Relaxed crystal structures

NiSiP2 (I-42d), relaxed in r2SCAN:
{"group": "I-42d", "cell": {"a": 5.133, "c": 10.209}, "sites": [["Ni", "4a", 0, 0, 0], ["Si", "4b", 0, 0, 0.5], ["P", "8d", 0.2341, 0.25, 0.125]]}

Ni2Si3P5 (Imm2), relaxed in r2SCAN:
{"group": "Imm2", "cell": {"a": 3.534, "b": 17.597, "c": 5.454}, "sites": [["Si", "2a", 0, 0, 0], ["Si", "4d", 0, 0.1985, 0.0053], ["Ni", "4d", 0, 0.4069, 0.0103], ["P", "2b", 0.5, 0, 0.2501], ["P", "4d", 0.5, 0.1928, 0.2712], ["P", "4d", 0.5, 0.3996, 0.2445]]}

NiP2 (C2/c), relaxed in PBEsol:
{"group": "C2/c", "cell": {"a": 6.329, "b": 5.565, "c": 5.576, "beta": 119.76}, "sites": [["Ni", "4c", 0.25, 0.25, 0], ["P", "8f", 0.2006, 0.1134, 0.3349]]}

Ni4SiP7 (P1), relaxed in r2SCAN:
{"group": "P1", "cell": {"a": 6.421, "b": 5.626, "c": 5.652, "alpha": 90.42, "beta": 119.52, "gamma": 89.98}, "sites": [["Ni", "1a", 0.25, 0.25, 0], ["Ni", "1a", 0.7328, 0.2471, 0.4906], ["Ni", "1a", 0.7388, 0.7479, -0.006], ["Ni", "1a", 0.247, 0.7424, 0.5069], ["Si", "1a", 0.1933, 0.1093, 0.3332], ["P", "1a", 0.7879, 0.1138, 0.1566], ["P", "1a", 0.7943, 0.8836, 0.6612], ["P", "1a", 0.1903, 0.8856, 0.8348], ["P", "1a", 0.6842, 0.6135, 0.3291], ["P", "1a", 0.2901, 0.6146, 0.1646], ["P", "1a", 0.2978, 0.3811, 0.6659], ["P", "1a", 0.6875, 0.3813, 0.8317]]}

Ni3CuP8 (P-1), relaxed in r2SCAN:
{"group": "P-1", "cell": {"a": 6.526, "b": 5.635, "c": 5.651, "alpha": 90.06, "beta": 120.03, "gamma": 90.07}, "sites": [["Cu", "1a", 0, 0, 0], ["Ni", "1f", 0.5, 0, 0.5], ["Ni", "1e", 0.5, 0.5, 0], ["Ni", "1g", 0, 0.5, 0.5], ["P", "2i", 0.9395, 0.8614, 0.3385], ["P", "2i", 0.5502, 0.8649, 0.1656], ["P", "2i", 0.4459, 0.3654, 0.333], ["P", "2i", 0.0568, 0.373, 0.1714]]}

Ni7CuP16 (P-1), relaxed in r2SCAN:
{"group": "P-1", "cell": {"a": 6.496, "b": 5.603, "c": 11.245, "alpha": 90, "beta": 119.61, "gamma": 90.14}, "sites": [["Cu", "1a", 0, 0, 0], ["Ni", "1b", 0, 0, 0.5], ["Ni", "1e", 0.5, 0.5, 0], ["Ni", "1h", 0.5, 0.5, 0.5], ["Ni", "2i", 0.5017, 0.0007, 0.2508], ["Ni", "2i", -0.0011, 0.5002, 0.2517], ["P", "2i", 0.9404, 0.8627, 0.1713], ["P", "2i", 0.9439, 0.8636, 0.6645], ["P", "2i", 0.5507, 0.8646, 0.083], ["P", "2i", 0.5534, 0.8651, 0.5832], ["P", "2i", 0.4457, 0.3652, 0.1668], ["P", "2i", 0.4456, 0.3648, 0.6663], ["P", "2i", 0.0562, 0.3742, 0.0863], ["P", "2i", 0.0551, 0.3641, 0.5828]]}
